Relaxed structures: I41/amd Mo2N(001) on Fm-3m SrS(100)

1 cell of Mo2N(001) on 1 of SrS(100), with [010] along [011]; the film is strained by +0.1% and +0.1% in the plane and +0.5% along its normal. The learned potential PET-MAD placed the film on the substrate, for up to three pairs of terminations. DFT then relaxed up to 6 Å on each side of the interface, with the rest of the substrate held and the rest of the film rigid, and the same atoms of each slab alone.

The interface (12 Mo, 6 N, 6 S and 6 Sr atoms), relaxed in r2SCAN+rVV10:
30
Lattice="4.2603 0 0 0 4.2603 0 0 0 40.96" pbc="T T F"
S 0.004 0.003 6.523
Sr 2.134 2.133 6.569
Sr 0.005 0.004 9.51
S 2.133 2.134 9.526
S 0 0 12.532
Sr 2.13 2.13 12.532
Sr 0 0 15.545
S 2.13 2.13 15.545
S 4.259 4.257 18.539
Sr 2.128 2.127 18.562
Sr 0.072 4.256 21.494
S 2.096 2.122 21.56
N 1.506 4.241 24.089
Mo 1.586 2.113 24.234
Mo 3.626 4.229 24.496
Mo 3.666 2.104 26.029
Mo 1.502 4.237 26.206
N 1.516 2.104 26.338
N 3.639 2.106 28.155
Mo 3.631 4.235 28.273
Mo 1.509 2.108 28.41
Mo 1.506 4.239 30.103
Mo 3.627 2.111 30.235
N 3.635 4.237 30.343
N 1.5 4.234 32.184
Mo 1.509 2.106 32.304
Mo 3.635 4.235 32.449
Mo 3.64 2.116 34.135
Mo 1.494 4.241 34.177
N 1.513 2.104 34.47

The strained slab of I41/amd Mo2N(001) alone (12 Mo and 6 N atoms), relaxed in r2SCAN+rVV10:
18
Lattice="4.2603 0 0 0 4.2603 0 0 0 24" pbc="T T F"
N 0.953 4.214 6.788
Mo 0.948 2.084 7.07
Mo 3.081 4.212 7.17
Mo 3.083 2.082 8.781
Mo 0.949 4.21 8.951
N 0.951 2.08 9.079
N 3.08 2.08 10.907
Mo 3.079 4.211 10.995
Mo 0.951 2.077 11.172
Mo 0.953 4.209 12.846
Mo 3.075 2.081 12.978
N 3.082 4.207 13.086
N 0.948 4.204 14.927
Mo 0.956 2.076 15.047
Mo 3.083 4.206 15.192
Mo 3.088 2.087 16.878
Mo 0.941 4.211 16.92
N 0.96 2.075 17.213
